Relaxed surfaces of AlCo4Fe (P3m1)

Miller indices refer to the conventional cell with roughly a = 4.0 Å, c = 4.9 Å. A slab's termination, or an adsorbate's site, needn't be the most stable one. Unless it was free, the lattice is the bulk crystal's, which may come from another functional.

A (01-12) slab (6 Al, 24 Co and 6 Fe atoms, net moment 58 μB), relaxed in r2SCAN+rVV10 with the first 12 atoms held:
36
Lattice="3.9957 0 0 0 8.4746 0 0 0 24.1816" pbc="T T F"
Co 1.998 1.421 11.08
Co 0 2.834 11.08
Co 1.998 4.218 11.12
Al 0 5.657 11.084
Co 1.998 7.083 11.064
Fe 0 8.46 11.114
Al 1.998 0.008 13.081
Co 0 1.434 13.061
Fe 1.998 2.812 13.111
Co 0 4.247 13.078
Co 1.998 5.66 13.077
Co 0 7.044 13.117
Al 0 8.451 6.949
Co 1.998 1.416 7.15
Fe 0 2.843 7.145
Co 1.998 4.301 7.122
Co 0 5.672 7.182
Co 1.998 6.983 7.192
Co 1.998 0.007 9.041
Co 0 1.38 9.109
Al 1.998 2.837 9.082
Co 0 4.241 9.09
Fe 1.998 5.638 9.104
Co 0 7.113 9.1
Co 1.998 4.292 15.039
Co 0 0.013 15.097
Co 1.998 1.371 15.098
Al 0 2.84 15.061
Fe 0 5.627 15.143
Co 1.998 7.069 15.095
Co 0 1.432 17.008
Co 1.998 2.838 16.969
Co 0 4.163 17.046
Co 0 7.113 16.997
Fe 1.998 0.009 17.097
Al 1.998 5.625 17.203

A (11-20) slab (6 Al, 24 Co and 6 Fe atoms, net moment 57.9 μB), relaxed in r2SCAN+rVV10:
36
Lattice="4.8911 0 0 0 6.9208 0 0 0 24.1293" pbc="T T F"
Al 4.882 6.913 6.948
Fe 1.605 2.296 7.091
Co 4.047 2.337 7.145
Co 0.871 4.595 7.105
Co 3.308 4.623 7.156
Co 2.444 6.89 7.172
Co 3.282 1.147 9.033
Co 0.838 1.152 9.055
Co 2.45 3.447 9.088
Al 0.006 3.476 9.078
Fe 1.591 5.761 9.057
Co 4.038 5.791 9.095
Al 0.011 0.007 11.072
Co 2.457 0.003 11.074
Fe 1.594 2.302 11.06
Co 4.026 2.307 11.063
Co 0.849 4.618 11.07
Co 3.276 4.62 11.068
Co 0.849 1.157 13.06
Co 3.276 1.16 13.061
Al 0.011 3.468 13.057
Co 2.457 3.464 13.056
Fe 1.594 5.762 13.069
Co 4.026 5.767 13.067
Co 4.038 2.33 15.034
Co 2.45 6.908 15.041
Al 0.006 0.016 15.051
Fe 1.591 2.301 15.072
Co 0.838 4.613 15.074
Co 3.282 4.608 15.096
Co 0.871 1.134 17.024
Co 3.308 1.163 16.973
Co 2.444 3.429 16.957
Fe 1.605 5.757 17.039
Co 4.047 5.798 16.984
Al 4.882 3.453 17.181

A (21-30) slab (8 Al, 32 Co and 8 Fe atoms, net moment 77.3 μB), relaxed in r2SCAN+rVV10 with the first 20 atoms held:
48
Lattice="4.8911 0 0 0 10.5716 0 0 0 24.1672" pbc="T T F"
Co 0.847 5.286 10.122
Co 3.274 5.286 10.122
Fe 1.602 3.02 10.558
Co 4.039 3.02 10.558
Al 0.008 0.755 10.994
Co 2.458 0.755 10.994
Co 0.847 9.061 11.43
Co 3.274 9.061 11.43
Fe 1.602 6.796 11.866
Co 4.039 6.796 11.866
Al 0.008 4.531 12.302
Co 2.458 4.531 12.302
Co 0.847 2.265 12.738
Co 3.274 2.265 12.738
Fe 1.602 0 13.174
Co 4.039 0 13.174
Al 0.008 8.306 13.61
Co 2.458 8.306 13.61
Co 0.847 6.041 14.045
Co 3.274 6.041 14.045
Al 4.821 10.535 7.11
Co 2.389 10.535 7.257
Co 0.855 8.28 7.553
Co 3.294 8.313 7.598
Fe 1.593 6.024 7.962
Co 4.046 6.072 8.027
Al 0.014 3.757 8.265
Co 2.474 3.752 8.503
Co 3.329 1.53 8.748
Co 0.884 1.518 8.8
Fe 1.568 9.805 9.264
Co 4.007 9.807 9.312
Co 2.439 7.535 9.71
Al 4.889 7.56 9.697
Co 4.049 3.793 14.446
Fe 1.602 3.774 14.487
Al 0.028 1.515 14.875
Co 2.468 1.505 14.883
Co 0.847 9.797 15.399
Co 3.273 9.775 15.43
Co 4.03 7.568 15.708
Fe 1.6 7.533 15.791
Co 2.466 5.235 16.11
Al 0.012 5.298 16.335
Co 0.907 2.984 16.62
Co 3.359 3.002 16.564
Fe 1.728 0.773 16.98
Co 4.131 0.762 16.965

A (22-41) slab (11 Al, 44 Co and 11 Fe atoms, net moment 106.6 μB), relaxed in r2SCAN+rVV10 with the first 26 atoms held:
66
Lattice="6.9208 0 0 3.4604 9.9841 0 0 0 24.7347" pbc="T T F"
Co 8.074 8.35 10.323
Al 3.46 9.193 10.495
Co 2.307 0.03 10.663
Fe 4.614 0.77 10.814
Co 6.921 1.608 10.985
Co 2.307 2.408 11.148
Co 4.614 3.158 11.301
Al 6.921 4.001 11.473
Co 2.307 4.823 11.641
Fe 4.614 5.562 11.792
Co 6.921 6.401 11.964
Co 9.228 7.2 12.127
Co 4.614 7.95 12.28
Al 6.921 8.793 12.452
Co 9.228 9.615 12.62
Fe 1.153 0.37 12.771
Co 3.46 1.209 12.942
Co 5.767 2.008 13.106
Co 1.153 2.758 13.259
Al 3.46 3.601 13.431
Co 5.767 4.423 13.599
Fe 8.074 5.162 13.75
Co 3.46 6.001 13.921
Co 5.767 6.8 14.084
Co 8.074 7.55 14.238
Al 3.46 8.393 14.41
Co 6.797 2.359 7.241
Co 2.174 3.253 7.393
Co 4.554 3.855 7.483
Al 6.887 4.799 7.47
Co 2.289 5.639 7.768
Fe 4.614 6.319 7.892
Co 6.937 7.156 8.15
Co 9.226 7.999 8.289
Co 4.582 8.723 8.421
Al 6.931 9.606 8.417
Co 5.823 0.425 8.69
Fe 1.194 1.146 8.83
Co 3.483 2.007 9.05
Co 5.755 2.787 9.187
Co 8.046 3.539 9.394
Al 3.435 4.398 9.524
Co 5.758 5.218 9.687
Fe 8.072 5.955 9.829
Co 3.475 6.785 10.018
Co 5.774 7.62 10.132
Co 5.782 9.209 14.594
Fe 8.1 9.951 14.747
Co 6.956 0.809 14.884
Co 2.342 1.611 15.08
Co 4.621 2.376 15.187
Al 6.928 3.211 15.337
Co 2.331 4.024 15.522
Fe 4.598 4.768 15.798
Co 6.917 5.608 15.849
Co 2.302 6.451 16.067
Co 4.58 7.153 16.126
Al 6.935 7.969 16.491
Co 9.264 8.843 16.515
Fe 4.646 9.591 16.675
Co 3.506 0.443 16.75
Co 5.81 1.257 16.939
Co 1.198 2.063 17.077
Al 3.535 2.841 17.414
Co 5.904 3.585 17.433
Fe 8.207 4.456 17.494

A (21-30) slab (8 Al, 32 Co and 8 Fe atoms, net moment 77.3 μB), relaxed in r2SCAN+rVV10 with the first 20 atoms held:
48
Lattice="4.8911 0 0 0 10.5716 0 0 0 24.1672" pbc="T T F"
Fe 1.602 3.02 10.122
Co 4.039 3.02 10.122
Al 0.008 0.755 10.558
Co 2.458 0.755 10.558
Co 0.847 9.061 10.994
Co 3.274 9.061 10.994
Fe 1.602 6.796 11.43
Co 4.039 6.796 11.43
Al 0.008 4.531 11.866
Co 2.458 4.531 11.866
Co 0.847 2.265 12.302
Co 3.274 2.265 12.302
Fe 1.602 0 12.738
Co 4.039 0 12.738
Al 0.008 8.306 13.174
Co 2.458 8.306 13.174
Co 0.847 6.041 13.61
Co 3.274 6.041 13.61
Fe 1.602 3.776 14.045
Co 4.039 3.776 14.045
Co 0.796 8.277 7.145
Co 3.226 8.244 7.257
Fe 1.554 6.031 7.537
Co 4.004 6.072 7.598
Al 4.882 3.745 7.82
Co 2.44 3.767 8.056
Co 0.869 1.503 8.403
Co 3.316 1.529 8.439
Fe 1.633 9.829 8.781
Co 4.082 9.854 8.756
Co 2.423 7.534 9.294
Al 4.874 7.568 9.277
Co 0.828 5.279 9.684
Co 3.273 5.262 9.671
Al 0.026 1.52 14.47
Co 2.469 1.502 14.466
Co 0.897 9.825 14.9
Co 3.333 9.82 14.903
Co 3.989 7.556 15.338
Fe 1.542 7.496 15.413
Co 2.452 5.24 15.668
Al 0.001 5.302 15.898
Co 0.886 2.999 16.191
Co 3.317 3.002 16.16
Fe 1.624 0.77 16.64
Co 4.076 0.765 16.576
Co 2.562 9.088 16.91
Al 0.111 9.064 17.098

A (02-23) slab (9 Al, 36 Co and 9 Fe atoms, net moment 87 μB), relaxed in r2SCAN+rVV10 with the first 20 atoms held:
54
Lattice="3.9957 0 0 -1.9979 14.2639 0 0 0 24.6508" pbc="T T F"
Fe 0 11.169 10.461
Co 1.998 12.595 10.63
Co 0 13.994 10.827
Co 0 1.095 11.061
Al 1.998 2.524 11.226
Co 0 3.939 11.406
Fe 1.998 5.296 11.648
Co 0 6.722 11.816
Co 1.998 8.121 12.014
Co 0 9.486 12.247
Al 1.998 10.915 12.412
Co 0 12.33 12.593
Fe 1.998 13.687 12.835
Co 1.998 0.85 13.003
Co 0 2.249 13.2
Co 1.998 3.613 13.434
Al 0 5.042 13.599
Co 1.998 6.457 13.779
Fe 0 7.814 14.021
Co 1.998 9.241 14.189
Co 0 1.949 7.118
Co 1.998 3.177 7.448
Al 1.998 5.914 7.53
Co 0 4.474 7.605
Co 0 7.281 7.94
Fe 1.998 8.687 8.113
Co 0 10.126 8.304
Co 1.998 11.463 8.538
Al 1.998 14.234 8.738
Co 0 12.755 8.763
Co 1.998 1.38 9.02
Fe 0 2.777 9.27
Co 1.998 4.285 9.5
Co 0 5.631 9.631
Co 1.998 6.978 9.868
Al 0 8.413 10.043
Co 1.998 9.788 10.24
Co 0 10.641 14.406
Co 1.998 11.98 14.596
Al 0 13.433 14.765
Co 0 0.603 14.939
Fe 1.998 1.912 15.203
Co 0 3.341 15.36
Co 1.998 4.839 15.661
Co 0 6.112 15.758
Al 1.998 7.533 16.088
Co 0 9.007 16.078
Fe 1.998 10.343 16.382
Co 0 11.769 16.501
Co 1.998 13.157 16.655
Co 1.998 0.202 16.909
Co 1.998 3.078 17.207
Al 0 1.596 17.264
Fe 0 4.37 17.443

A (10-10) slab (3 Al, 12 Co and 3 Fe atoms, net moment 29.2 μB), relaxed in r2SCAN+rVV10 with the first 6 atoms held:
18
Lattice="3.9957 0 0 0 4.8911 0 0 0 23.3677" pbc="T T F"
Al 1.998 0.008 10.53
Co 1.998 2.458 10.53
Co 0 0.847 11.684
Co 0 3.274 11.684
Fe 1.998 1.602 12.837
Co 1.998 4.039 12.837
Al 0 4.841 7.124
Co 0 2.415 7.25
Co 1.998 0.875 8.212
Co 1.998 3.319 8.16
Fe 0 1.586 9.399
Co 0 4.022 9.421
Al 0 0.028 13.957
Co 0 2.47 13.973
Co 1.998 0.875 15.198
Co 1.998 3.31 15.228
Fe 0 1.727 16.193
Co 0 4.119 16.169

A (12-32) slab (9 Al, 36 Co and 9 Fe atoms, net moment 88 μB), relaxed in r2SCAN+rVV10 with the first 18 atoms held:
54
Lattice="6.3157 0 0 1.2599 9.2843 0 0 0 23.3989" pbc="T T F"
Co 3.184 0.014 10.53
Al 1.27 1.552 10.541
Co 3.799 4.648 10.539
Co 1.903 6.195 10.539
Co 5.656 3.08 10.562
Fe 6.292 7.726 10.558
Co 5.695 0.522 11.693
Fe 3.769 2.052 11.712
Co 1.92 3.625 11.683
Al 6.322 5.162 11.695
Co 4.392 6.691 11.716
Co 2.535 8.259 11.692
Co 6.327 2.586 12.846
Co 4.431 4.133 12.846
Co 6.972 7.236 12.837
Al 5.058 8.773 12.848
Co 1.868 1.017 12.869
Fe 2.505 5.663 12.865
Al 1.312 9.217 7.081
Co 4.389 1.401 7.242
Co 0.832 4.685 7.202
Fe 5.149 6.176 7.204
Co 3.189 7.665 7.174
Co 2.591 3.034 7.259
Al 5.071 3.631 8.098
Fe 2.474 0.471 8.22
Co 0.634 2.065 8.207
Co 3.146 5.171 8.217
Co 1.292 6.752 8.161
Co 5.7 8.247 8.248
Co 5.081 1.04 9.382
Co 3.211 2.584 9.429
Fe 1.254 4.109 9.403
Co 5.703 5.669 9.385
Al 3.799 7.227 9.421
Co 1.857 8.751 9.453
Co 4.464 1.572 13.952
Al 2.524 3.103 13.976
Co 6.896 4.653 13.977
Co 5.067 6.194 14.005
Co 3.152 7.727 13.995
Fe 7.552 9.269 14.007
Co 0.641 2.044 15.137
Co 2.601 0.542 15.191
Fe 5.017 3.559 15.243
Co 3.186 5.163 15.176
Co 5.638 8.244 15.161
Al 1.274 6.737 15.273
Co 1.209 4.173 16.12
Co 3.005 2.588 16.227
Co 5.603 5.636 16.159
Fe 3.759 7.277 16.224
Co 1.972 8.967 16.17
Al 4.969 1.071 16.297

A (10-11) slab (4 Al, 16 Co and 4 Fe atoms, net moment 39.6 μB), relaxed in r2SCAN+rVV10 with the first 12 atoms held:
24
Lattice="3.9957 0 0 1.9979 5.9914 0 0 0 24.0556" pbc="T T F"
Co 3.996 2.02 9.934
Co 1.998 4.001 9.923
Co 3.996 5.958 9.895
Al 3.996 0.002 11.333
Fe 1.998 1.97 11.312
Co 3.996 4 11.336
Co 3.996 2.002 12.748
Co 1.998 3.959 12.72
Co 1.998 0.021 12.759
Fe 1.998 5.962 14.137
Co 1.998 2.002 14.161
Al 3.996 3.995 14.158
Co 3.996 2.105 7.046
Co 1.998 3.999 7.139
Co 3.996 5.921 7.143
Co 3.996 0.011 8.386
Al 1.998 1.978 8.497
Fe 3.996 3.975 8.475
Co 1.998 0.029 15.547
Co 3.996 1.997 15.582
Co 1.998 3.957 15.598
Fe 3.996 4.095 16.921
Co 1.998 5.868 16.881
Al 1.998 1.962 17.012

A (01-11) slab (4 Al, 16 Co and 4 Fe atoms, net moment 38.9 μB), relaxed in r2SCAN+rVV10 with the first 10 atoms held:
24
Lattice="3.9957 0 0 -1.9979 5.9914 0 0 0 24.9921" pbc="T T F"
Co 0 5.337 10.365
Co 0 0.637 10.865
Al 1.998 2.005 11.31
Co 0 3.356 11.767
Fe 1.998 4.639 12.272
Co 1.998 0.012 12.72
Co 0 1.344 13.19
Co 1.998 2.636 13.69
Al 0 4.004 14.134
Co 1.998 5.355 14.592
Co 0 2.244 7.153
Co 1.998 3.361 7.73
Co 0 4.597 8.144
Al 0 0.012 8.368
Co 1.998 1.311 8.927
Fe 0 2.624 9.438
Co 1.998 4.053 9.966
Fe 1.998 0.641 15.072
Co 0 1.991 15.522
Co 1.998 3.395 16.114
Co 0 4.621 16.462
Al 1.998 5.922 17.065
Co 1.998 1.368 17.275
Fe 0 2.58 17.774

A (31-40) slab (11 Al, 44 Co and 11 Fe atoms, net moment 106.4 μB), relaxed in r2SCAN+rVV10 with the first 26 atoms held:
66
Lattice="4.8911 0 0 0 14.4067 0 0 0 24.3772" pbc="T T F"
Al 0.008 1.108 10.269
Co 2.458 1.108 10.269
Fe 1.602 7.203 10.589
Co 4.039 7.203 10.589
Co 0.847 13.299 10.909
Co 3.274 13.299 10.909
Al 0.008 4.987 11.229
Co 2.458 4.987 11.229
Fe 1.602 11.082 11.549
Co 4.039 11.082 11.549
Co 0.847 2.771 11.869
Co 3.274 2.771 11.869
Al 0.008 8.866 12.189
Co 2.458 8.866 12.189
Fe 1.602 0.554 12.509
Co 4.039 0.554 12.509
Co 0.847 6.649 12.828
Co 3.274 6.649 12.828
Al 0.008 12.744 13.148
Co 2.458 12.744 13.148
Fe 1.602 4.433 13.468
Co 4.039 4.433 13.468
Co 0.847 10.528 13.788
Co 3.274 10.528 13.788
Al 0.008 2.216 14.108
Co 2.458 2.216 14.108
Co 0.798 12.162 7.149
Co 3.229 12.137 7.261
Al 4.821 3.868 7.426
Co 2.391 3.872 7.575
Fe 1.556 9.96 7.741
Co 4.016 10.006 7.809
Co 0.846 1.65 8.051
Co 3.293 1.686 8.101
Al 0.01 7.716 8.235
Co 2.467 7.735 8.471
Fe 1.627 13.86 8.635
Co 4.076 13.885 8.609
Co 3.329 5.555 8.923
Co 0.885 5.545 8.977
Al 4.875 11.657 9.336
Co 2.425 11.623 9.355
Fe 1.571 3.31 9.638
Co 4.015 3.316 9.685
Co 0.836 9.413 9.946
Co 3.276 9.396 9.937
Fe 1.602 8.309 14.433
Co 4.048 8.326 14.395
Co 0.894 0.005 14.737
Co 3.332 0.004 14.733
Al 0.025 6.101 15.023
Co 2.466 6.088 15.035
Co 3.988 12.196 15.373
Fe 1.543 12.138 15.457
Co 0.851 3.874 15.748
Co 3.278 3.845 15.789
Co 2.457 9.915 15.907
Al 0.006 9.995 16.129
Fe 1.604 1.687 16.348
Co 4.042 1.678 16.267
Co 0.909 7.72 16.629
Co 3.357 7.725 16.581
Co 2.563 13.876 16.8
Al 0.109 13.86 16.996
Co 4.13 5.534 17.172
Fe 1.723 5.555 17.194

A (01-13) slab (7 Al, 28 Co and 7 Fe atoms, net moment 67.5 μB), relaxed in r2SCAN+rVV10 with the first 16 atoms held:
42
Lattice="3.9957 0 0 -1.9979 11.4757 0 0 0 24.1777" pbc="T T F"
Co 1.998 8.699 10.221
Co 0 7.308 10.467
Fe 1.998 5.9 10.75
Co 0 4.535 10.941
Al 1.998 3.134 11.208
Co 0 1.724 11.495
Co 1.998 0.354 11.696
Co 1.998 10.438 11.942
Fe 0 9.03 12.225
Co 1.998 7.665 12.416
Al 0 6.264 12.683
Co 1.998 4.854 12.969
Co 0 3.484 13.171
Co 1.998 2.093 13.417
Fe 0 0.685 13.699
Co 0 10.796 13.891
Co 0 3.732 7.21
Co 1.998 2.373 7.45
Co 0 1.081 7.566
Fe 0 11.117 7.822
Al 0 8.287 8.12
Co 1.998 9.722 8.096
Co 1.998 6.904 8.635
Co 0 5.597 8.754
Co 1.998 4.256 8.904
Fe 0 2.766 9.281
Co 1.998 1.354 9.526
Al 1.998 11.462 9.742
Co 0 10.03 10.017
Al 1.998 9.393 14.133
Co 0 7.962 14.431
Co 1.998 6.628 14.639
Co 0 5.237 14.874
Co 0 2.471 15.274
Fe 1.998 3.747 15.303
Al 1.998 1.069 15.75
Co 1.998 11.046 15.838
Co 0 9.735 16.027
Co 1.998 8.36 16.299
Fe 0 7.003 16.638
Co 1.998 5.66 16.728
Al 0 4.194 17.046

A (11-21) slab (6 Al, 24 Co and 6 Fe atoms, net moment 58.7 μB), relaxed in r2SCAN+rVV10 with the first 14 atoms held:
36
Lattice="6.3157 0 0 2.5238 5.7895 0 0 0 24.9135" pbc="T T F"
Fe 5.028 1.915 10.445
Co 0.639 0.419 10.769
Co 5.059 4.692 11.078
Co 6.916 3.151 11.367
Al 2.53 1.657 11.692
Co 4.444 0.153 12.01
Fe 2.5 4.395 12.295
Co 4.427 2.9 12.619
Co 6.323 1.384 12.927
Co 4.388 5.632 13.217
Al 6.318 4.138 13.542
Co 1.916 2.634 13.859
Fe 3.764 1.087 14.144
Co 8.215 5.38 14.468
Co 1.806 1.298 7.233
Co 6.257 5.639 7.543
Co 1.749 3.955 7.74
Al 3.816 2.52 7.907
Co 5.738 0.973 8.307
Fe 3.747 5.181 8.556
Co 5.7 3.711 8.939
Co 1.257 2.214 9.213
Co 3.097 0.679 9.564
Al 7.581 4.988 9.842
Co 3.192 3.46 10.159
Co 3.791 3.859 14.792
Co 5.642 2.332 15.066
Al 1.272 0.839 15.35
Co 5.712 5.092 15.679
Fe 7.543 3.59 16.089
Co 3.167 2.073 16.295
Co 5.089 0.564 16.651
Co 3.203 4.837 16.844
Al 5.081 3.262 17.324
Co 6.997 1.677 17.476
Fe 2.675 0.212 17.686

A (02-23) slab (9 Al, 36 Co and 9 Fe atoms, net moment 87.5 μB), relaxed in r2SCAN+rVV10 with the first 20 atoms held:
54
Lattice="3.9957 0 0 -1.9979 14.2639 0 0 0 24.5773" pbc="T T F"
Co 0 12.33 10.388
Fe 1.998 13.687 10.63
Co 1.998 0.85 10.798
Co 0 2.249 10.995
Co 1.998 3.613 11.229
Al 0 5.042 11.394
Co 1.998 6.457 11.575
Fe 0 7.814 11.816
Co 1.998 9.241 11.985
Co 0 10.64 12.182
Co 1.998 12.004 12.415
Al 0 13.434 12.581
Co 0 0.585 12.761
Fe 1.998 1.942 13.003
Co 0 3.368 13.171
Co 1.998 4.767 13.368
Co 0 6.132 13.602
Al 1.998 7.561 13.767
Co 0 8.976 13.948
Fe 1.998 10.333 14.189
Fe 0 2.942 7.146
Co 1.998 4.345 7.334
Co 0 5.67 7.548
Co 1.998 6.927 7.745
Al 0 8.413 7.693
Co 1.998 9.799 8.093
Fe 0 11.204 8.273
Co 1.998 12.664 8.464
Co 0 13.995 8.681
Co 0 1.038 8.842
Al 1.998 2.448 8.886
Co 0 3.906 9.221
Fe 1.998 5.312 9.464
Co 0 6.777 9.645
Co 1.998 8.142 9.778
Co 0 9.492 10.027
Al 1.998 10.932 10.204
Co 0 11.746 14.367
Co 1.998 13.154 14.576
Co 1.998 0.233 14.764
Al 0 1.687 14.931
Co 1.998 3.118 15.095
Fe 0 4.435 15.387
Co 1.998 5.895 15.63
Co 0 7.366 15.683
Co 1.998 8.607 15.944
Co 1.998 11.526 16.249
Al 0 10.057 16.263
Fe 0 12.862 16.555
Co 0 0.018 16.666
Co 1.998 1.409 16.825
Co 0 2.704 17.079
Co 0 5.668 17.325
Al 1.998 4.109 17.381
